Relaxed crystal structures

LaAgRuO4 (P4/mmm), relaxed in r2SCAN:
{"group": "P4/mmm", "cell": {"a": 5.772, "c": 6.268}, "sites": [["Ag", "2e", 0, 0.5, 0.5], ["La", "2f", 0, 0.5, 0], ["Ru", "2g", 0, 0, 0.3177], ["O", "8r", 0.2267, 0.2267, 0.2367]]}

LaAgRuO4 (P21/c), relaxed in r2SCAN:
{"group": "P2_1/c", "cell": {"a": 11.982, "b": 5.797, "c": 5.474, "beta": 92.3}, "sites": [["Ru", "4e", 0.2606, 0.0059, 0.2768], ["La", "4e", 0.8828, 0.0192, 0.242], ["Ag", "4e", 0.577, -0.0028, 0.2112], ["O", "4e", 0.0819, 0.9369, 0.2532], ["O", "4e", 0.4062, 0.085, 0.3296], ["O", "4e", 0.2142, 0.2527, 0.031], ["O", "4e", 0.2734, 0.7031, 0.4803]]}

LaAgRuO4 (Pmc21), relaxed in r2SCAN:
{"group": "Pmc2_1", "cell": {"a": 3.855, "b": 43.978, "c": 5.662}, "sites": [["Ru", "2a", 0, 0.0278, 0.5], ["O", "2a", 0, 0.0513, 0.2275], ["O", "2a", 0, 0.0647, 0.6932], ["O", "2a", 0, 0.0113, 0.8429], ["O", "2b", 0.5, 0.0269, 0.517], ["La", "2b", 0.5, 0.0511, 0.9474], ["Ru", "2b", 0.5, 0.1335, -0.0002], ["O", "2b", 0.5, 0.1099, 0.7277], ["O", "2b", 0.5, 0.0965, 0.1926], ["O", "2b", 0.5, 0.1497, 0.3438], ["O", "2a", 0, 0.1343, 0.017], ["La", "2a", 0, 0.11, 0.4472], ["Ru", "2b", 0.5, 0.1888, 0.4985], ["O", "2b", 0.5, 0.2116, 0.2233], ["O", "2b", 0.5, 0.2259, 0.6921], ["O", "2b", 0.5, 0.1725, 0.8421], ["O", "2a", 0, 0.1881, 0.5169], ["La", "2a", 0, 0.2124, 0.9483], ["Ru", "2a", 0, 0.2933, 0.0312], ["O", "2a", 0, 0.2697, 0.7542], ["O", "2a", 0, 0.2574, 0.2239], ["O", "2a", 0, 0.3131, 0.3527], ["O", "2b", 0.5, 0.2962, 0.0418], ["La", "2b", 0.5, 0.273, 0.48], ["Ru", "2a", 0, 0.3528, 0.533], ["O", "2a", 0, 0.378, 0.2477], ["O", "2a", 0, 0.3864, 0.7639], ["O", "2a", 0, 0.3316, 0.8585], ["O", "2b", 0.5, 0.3522, 0.5385], ["La", "2b", 0.5, 0.363, 1.001], ["Ag", "2a", 0, 0.4292, 0.2505], ["Ag", "2a", 0, 0.4342, 0.7447], ["Ag", "2b", 0.5, 0.4655, 0.493], ["Ag", "2b", 0.5, 0.4652, 1.0022], ["Ag", "2a", 0, 0.4999, 0.2475]]}

LaAgRuO4 (Pmc21), relaxed in r2SCAN:
{"group": "Pmc2_1", "cell": {"a": 3.757, "b": 9.448, "c": 5.763}, "sites": [["Ru", "2a", 0, 0.1434, 0.533], ["O", "2a", 0, 0.2606, 0.2449], ["O", "2a", 0, 0.3024, 0.7678], ["O", "2a", 0, 0.0395, 0.8489], ["O", "2b", 0.5, 0.1379, 0.5361], ["La", "2b", 0.5, 0.189, -0.0048], ["Ag", "2a", 0, 0.4806, 0.2538]]}

LaAgRuO4 (P-1), relaxed in r2SCAN:
{"group": "P-1", "cell": {"a": 5.389, "b": 6.432, "c": 6.914, "alpha": 64.8, "beta": 82.99, "gamma": 75.9}, "sites": [["Ag", "2i", 0.2496, 0.0508, 0.4023], ["La", "2i", 0.2424, 0.7291, 0.0563], ["Ru", "2i", 0.2516, 0.4318, 0.6263], ["O", "2i", 0.1282, 0.3949, 0.382], ["O", "2i", 0.1774, 0.1241, 0.8352], ["O", "2i", 0.3191, 0.5012, 0.8514], ["O", "2i", 0.3798, 0.7191, 0.3969]]}

LaAgRuO4 (Pmc21), relaxed in r2SCAN:
{"group": "Pmc2_1", "cell": {"a": 7.571, "b": 9.355, "c": 5.658}, "sites": [["Ag", "4c", 0.2148, 0.0067, 0], ["La", "2a", 0, 0.333, 0.2598], ["La", "2b", 0.5, 0.3174, 0.2326], ["Ru", "4c", 0.2573, 0.3537, 0.7381], ["O", "2a", 0, 0.4081, 0.7202], ["O", "2b", 0.5, 0.2973, 0.7573], ["O", "4c", 0.2224, 0.2282, 0.013], ["O", "4c", 0.2294, 0.2135, 0.4825], ["O", "4c", 0.3076, 0.4901, 0.4723]]}

LaAgRuO4 (Pmc21), no spin, relaxed in r2SCAN:
{"group": "Pmc2_1", "cell": {"a": 3.792, "b": 44.452, "c": 5.661}, "sites": [["Ru", "2a", 0, 0.0262, 0.5245], ["O", "2a", 0, 0.0509, 0.2602], ["O", "2a", 0, 0.0639, 0.7164], ["O", "2a", 0, 0.0129, 0.89], ["O", "2b", 0.5, 0.0255, 0.537], ["La", "2b", 0.5, 0.0539, 0.9742], ["Ru", "2b", 0.5, 0.1357, 0.0345], ["O", "2b", 0.5, 0.1088, 0.7762], ["O", "2b", 0.5, 0.0972, 0.227], ["O", "2b", 0.5, 0.1477, 0.3916], ["O", "2a", 0, 0.1367, 0.0465], ["La", "2a", 0, 0.1087, 0.4839], ["Ru", "2b", 0.5, 0.1884, 0.5], ["O", "2b", 0.5, 0.2107, 0.2226], ["O", "2b", 0.5, 0.2254, 0.6918], ["O", "2b", 0.5, 0.1729, 0.8628], ["O", "2a", 0, 0.188, 0.5112], ["La", "2a", 0, 0.2134, 0.9505], ["Ru", "2a", 0, 0.2933, 0.0253], ["O", "2a", 0, 0.2704, 0.7411], ["O", "2a", 0, 0.257, 0.2229], ["O", "2a", 0, 0.3153, 0.3343], ["O", "2b", 0.5, 0.2944, 0.0296], ["La", "2b", 0.5, 0.2716, 0.4726], ["Ru", "2a", 0, 0.3526, 0.5235], ["O", "2a", 0, 0.3791, 0.2423], ["O", "2a", 0, 0.3861, 0.7538], ["O", "2a", 0, 0.3323, 0.8529], ["O", "2b", 0.5, 0.3523, 0.5277], ["La", "2b", 0.5, 0.3623, 0.9963], ["Ag", "2a", 0, 0.4287, 0.2502], ["Ag", "2a", 0, 0.4333, 0.7448], ["Ag", "2b", 0.5, 0.4652, 0.4926], ["Ag", "2b", 0.5, 0.465, 1.0022], ["Ag", "2a", 0, 0.5002, 0.2476]]}

LaAgRuO4 (Pmc21), relaxed in r2SCAN+U:
{"group": "Pmc2_1", "cell": {"a": 3.79, "b": 9.399, "c": 5.773}, "sites": [["Ru", "2a", 0, 0.1441, 0.533], ["O", "2a", 0, 0.2597, 0.2429], ["O", "2a", 0, 0.3025, 0.769], ["O", "2a", 0, 0.039, 0.8469], ["O", "2b", 0.5, 0.1349, 0.5385], ["La", "2b", 0.5, 0.1859, -0.0046], ["Ag", "2a", 0, 0.4801, 0.2528]]}

LaAgRuO4 (P1), relaxed in r2SCAN+U:
{"group": "P1", "cell": {"a": 5.66, "b": 7.721, "c": 44.05, "alpha": 90.02, "beta": 90.01, "gamma": 90}, "sites": [["Ag", "1a", 0, 0, 0], ["Ag", "1a", 0.2442, 0.745, 0.0344], ["Ag", "1a", 0.2451, 0.2458, 0.0354], ["Ag", "1a", 0.25, 0.7446, 0.1032], ["Ag", "1a", 0.2512, 0.246, 0.1041], ["Ag", "1a", 0.494, 0.4915, 0.0032], ["Ag", "1a", 0.497, 0.9997, 0.0031], ["Ag", "1a", 0.4975, 0.4959, 0.0695], ["Ag", "1a", 0.4976, 0.9948, 0.0694], ["Ag", "1a", 0.4992, 0.4996, 0.139], ["Ag", "1a", 0.5002, 0.9908, 0.1384], ["Ag", "1a", 0.7444, 0.2458, 0.104], ["Ag", "1a", 0.7452, 0.745, 0.103], ["Ag", "1a", 0.7499, 0.2462, 0.0352], ["Ag", "1a", 0.7511, 0.7447, 0.0343], ["Ag", "1a", 0.9942, 0.4992, 0.1352], ["Ag", "1a", 0.9973, 0.9911, 0.1352], ["Ag", "1a", 0.9975, 0.495, 0.0689], ["Ag", "1a", 0.9976, 0.9959, 0.0689], ["Ag", "1a", 0.9989, 0.4911, 0.9993], ["La", "1a", 0.2151, 0.7464, 0.8345], ["La", "1a", 0.2219, 0.9924, 0.3533], ["La", "1a", 0.227, 0.7399, 0.5156], ["La", "1a", 0.2276, 0.9991, 0.6761], ["La", "1a", 0.2393, 0.4926, 0.6848], ["La", "1a", 0.2402, 0.2472, 0.5249], ["La", "1a", 0.2451, 0.494, 0.3655], ["La", "1a", 0.2651, 0.2492, 0.8448], ["La", "1a", 0.2799, 0.2491, 0.2073], ["La", "1a", 0.2923, 0.7421, 0.2146], ["La", "1a", 0.7152, 0.2446, 0.3039], ["La", "1a", 0.7225, 0.9994, 0.785], ["La", "1a", 0.7271, 0.9978, 0.4624], ["La", "1a", 0.7276, 0.7403, 0.6226], ["La", "1a", 0.739, 0.4956, 0.4535], ["La", "1a", 0.74, 0.2477, 0.6139], ["La", "1a", 0.7459, 0.4917, 0.773], ["La", "1a", 0.7661, 0.7418, 0.2932], ["La", "1a", 0.7794, 0.7417, 0.9311], ["La", "1a", 0.7918, 0.2486, 0.9238], ["Ru", "1a", 0.2719, 0.9966, 0.2749], ["Ru", "1a", 0.2727, 0.4951, 0.2751], ["Ru", "1a", 0.2808, 0.2413, 0.4372], ["Ru", "1a", 0.2832, 0.4988, 0.5972], ["Ru", "1a", 0.2829, 0.993, 0.9244], ["Ru", "1a", 0.284, 0.2408, 0.7579], ["Ru", "1a", 0.2844, 0.9911, 0.5971], ["Ru", "1a", 0.2849, 0.7507, 0.4365], ["Ru", "1a", 0.2862, 0.4952, 0.9245], ["Ru", "1a", 0.2862, 0.7487, 0.757], ["Ru", "1a", 0.7712, 0.9942, 0.8635], ["Ru", "1a", 0.7722, 0.4961, 0.8634], ["Ru", "1a", 0.7819, 0.7476, 0.3805], ["Ru", "1a", 0.7829, 0.2404, 0.7019], ["Ru", "1a", 0.7831, 0.4979, 0.5412], ["Ru", "1a", 0.7841, 0.7497, 0.7014], ["Ru", "1a", 0.7843, 0.9903, 0.5413], ["Ru", "1a", 0.7836, 0.9979, 0.214], ["Ru", "1a", 0.7871, 0.2395, 0.3815], ["Ru", "1a", 0.7868, 0.4956, 0.2138], ["O", "1a", 0.001, 0.0136, 0.303], ["O", "1a", 0.0016, 0.4862, 0.6179], ["O", "1a", 0.0046, 0.0414, 0.1822], ["O", "1a", 0.0062, 0.2529, 0.7795], ["O", "1a", 0.0071, 0.0077, 0.9501], ["O", "1a", 0.0117, 0.4507, 0.1814], ["O", "1a", 0.0132, 0.7359, 0.7817], ["O", "1a", 0.0142, 0.0061, 0.6216], ["O", "1a", 0.0152, 0.734, 0.4615], ["O", "1a", 0.0611, 0.4308, 0.888], ["O", "1a", 0.069, 0.0526, 0.8903], ["O", "1a", 0.0812, 0.0188, 0.2381], ["O", "1a", 0.1027, 0.4779, 0.236], ["O", "1a", 0.1146, 0.7757, 0.399], ["O", "1a", 0.1156, 0.7785, 0.7193], ["O", "1a", 0.1171, 0.9636, 0.5592], ["O", "1a", 0.1176, 0.2122, 0.7193], ["O", "1a", 0.1182, 0.5247, 0.5583], ["O", "1a", 0.119, 0.2118, 0.3982], ["O", "1a", 0.182, 0.7447, 0.2722], ["O", "1a", 0.2193, 0.7439, 0.9188], ["O", "1a", 0.2923, 0.9944, 0.4452], ["O", "1a", 0.2939, 0.7458, 0.605], ["O", "1a", 0.2977, 0.9944, 0.7662], ["O", "1a", 0.3038, 0.4955, 0.7474], ["O", "1a", 0.3079, 0.4956, 0.4274], ["O", "1a", 0.3087, 0.2438, 0.5878], ["O", "1a", 0.3502, 0.2442, 0.9287], ["O", "1a", 0.3572, 0.2508, 0.2706], ["O", "1a", 0.4634, 0.515, 0.3105], ["O", "1a", 0.4684, 0.2684, 0.4729], ["O", "1a", 0.4679, 0.4711, 0.6334], ["O", "1a", 0.4734, 0.2743, 0.7941], ["O", "1a", 0.4777, 0.9743, 0.3091], ["O", "1a", 0.4815, 0.724, 0.4725], ["O", "1a", 0.4825, 0.016, 0.6327], ["O", "1a", 0.4835, 0.7167, 0.7916], ["O", "1a", 0.485, 0.5251, 0.8434], ["O", "1a", 0.4994, 0.5093, 0.1884], ["O", "1a", 0.5007, 0.2533, 0.6814], ["O", "1a", 0.5012, 0.4861, 0.5206], ["O", "1a", 0.5006, 0.9766, 0.8353], ["O", "1a", 0.5017, 0.7369, 0.3597], ["O", "1a", 0.5042, 0.9495, 0.9562], ["O", "1a", 0.5076, 0.9832, 0.1883], ["O", "1a", 0.5109, 0.5403, 0.9569], ["O", "1a", 0.5141, 0.0057, 0.5168], ["O", "1a", 0.5141, 0.2535, 0.3563], ["O", "1a", 0.5139, 0.7336, 0.6768], ["O", "1a", 0.5618, 0.5602, 0.2504], ["O", "1a", 0.5698, 0.9384, 0.2481], ["O", "1a", 0.5806, 0.9721, 0.9003], ["O", "1a", 0.6022, 0.5127, 0.9024], ["O", "1a", 0.6116, 0.2115, 0.4188], ["O", "1a", 0.6149, 0.7779, 0.7389], ["O", "1a", 0.6171, 0.9636, 0.5792], ["O", "1a", 0.6184, 0.525, 0.5802], ["O", "1a", 0.6201, 0.2142, 0.7409], ["O", "1a", 0.6197, 0.7776, 0.4195], ["O", "1a", 0.6814, 0.2463, 0.866], ["O", "1a", 0.7199, 0.247, 0.2196], ["O", "1a", 0.7931, 0.9941, 0.6933], ["O", "1a", 0.7939, 0.7455, 0.5334], ["O", "1a", 0.7972, 0.9944, 0.3723], ["O", "1a", 0.8032, 0.494, 0.391], ["O", "1a", 0.8083, 0.2438, 0.5507], ["O", "1a", 0.8088, 0.4958, 0.7111], ["O", "1a", 0.8507, 0.7467, 0.2097], ["O", "1a", 0.8574, 0.7401, 0.8679], ["O", "1a", 0.9623, 0.477, 0.8278], ["O", "1a", 0.968, 0.4709, 0.5051], ["O", "1a", 0.9686, 0.2679, 0.6657], ["O", "1a", 0.9731, 0.7156, 0.3447], ["O", "1a", 0.9773, 0.0153, 0.8293], ["O", "1a", 0.9811, 0.2736, 0.3464], ["O", "1a", 0.9824, 0.0163, 0.5057], ["O", "1a", 0.9826, 0.7238, 0.6658], ["O", "1a", 0.9856, 0.4667, 0.295], ["O", "1a", 0.9973, 0.2537, 0.4571], ["O", "1a", 0.9989, 0.4815, 0.9499]]}

LaAgRuO4 (P21/c), relaxed in r2SCAN:
{"group": "P2_1/c", "cell": {"a": 25.057, "b": 5.556, "c": 5.479, "beta": 94.01}, "sites": [["Ag", "4e", 0.0414, 0.1488, 0.3706], ["Ag", "4e", 0.049, 0.6404, 0.4528], ["La", "4e", 0.2553, 0.4976, 0.6794], ["La", "4e", 0.4479, 0.5042, 0.7315], ["Ru", "4e", 0.1747, 0.0009, 0.6543], ["Ru", "4e", 0.3389, -0.0007, 0.7186], ["O", "4e", 0.1019, 0.5425, 0.1386], ["O", "4e", 0.1778, 0.2783, 0.8779], ["O", "4e", 0.1919, 0.7644, 0.9252], ["O", "4e", 0.2572, 0.0519, 0.6886], ["O", "4e", 0.3218, 0.7184, 0.9316], ["O", "4e", 0.3419, 0.1914, 0.0313], ["O", "4e", 0.4104, 0.5485, 0.228], ["O", "4e", 0.4974, 0.2499, 0.4981]]}
